AgGa4AlTe8 (P-42m)

AgGa4AlTe8 was derived from AgIn4AlSe8 (P-42m; itself a constructed crystal) by replacing In by Ga, then replacing Se by Te.

Structure relaxed by HSE06 in our DFT code. Relaxed separately: r2SCAN (our DFT code) and r2SCAN+SOC (our DFT code).

Computing times, on virtual CPUs of a shared AMD EPYC server
Method | k-points | One run
HSE06 (our DFT code) | 5×5×2 | 2 min on 6 CPUs
r2SCAN (our DFT code) | 5×5×2 | 1.7 min on 1 CPU
r2SCAN+SOC (our DFT code) | 5×5×2 | 54 s on 6 CPUs
HISS+SOC (our DFT code) | 4×4×2 | 3.4 min on 16 CPUs
One run is the wall time to compute the 14-atom cell from scratch, at fixed geometry with those k-points, plus any analysis of its bands, orbitals and charges, which differs between methods. Semilocal runs correct the energies, forces and stresses of HISS+SOC (our DFT code) for a coarse k-mesh, and a single run's time leaves them out.

The crystal is tetragonal (P-42m). Its primitive cell in fractional coordinates:
a, b, c = 5.963, 5.963, 12.452 Å; α, β, γ = 90°, 90°, 90°
Al 0.5 0.5 0.5
Te 0.2336 0.2336 0.3884
Te 0.2336 0.7664 0.6116
Te 0.7664 0.7664 0.3884
Te 0.7664 0.2336 0.6116
Te 0.2682 0.2682 0.8691
Te 0.2682 0.7318 0.1309
Te 0.7318 0.7318 0.8691
Te 0.7318 0.2682 0.1309
Ag 0 0 0
Ga 0 0.5 0.2538
Ga 0.5 0 0.7462
Ga 0 0.5 0.7462
Ga 0.5 0 0.2538

Al has 4 Te at 2.64 Å; Ga has 4 Te at 2.61 to 2.70 Å; Ag has 4 Te at 2.79 Å.

Property | HSE06 | r2SCAN | r2SCAN+SOC
Band gap (eV) | 0.96 | 0.54 | 0.51
Formation energy (eV/atom) | −0.435 | −0.404 | −0.396
Volume per atom (Å³) | 31.63 | 31.54 | 31.59
Harmonic-mean hole mass (m_e) | n/a | 0.67 | n/a
Highest TO phonon at Γ (cm⁻¹) | 318 | 312 | n/a

In HSE06 the gap is indirect. The hybrid HISS+SOC in our DFT code disagrees on the harmonic-mean hole mass, giving 0.26 m_e. Local-orbital LDA in the program CP2K disagrees on the band gap, giving 0.16 eV. TM in the program VASP has no result, as its relaxation didn't settle in 14 steps.

At 0 K, HSE06 finds no imaginary vibration at the zone centre.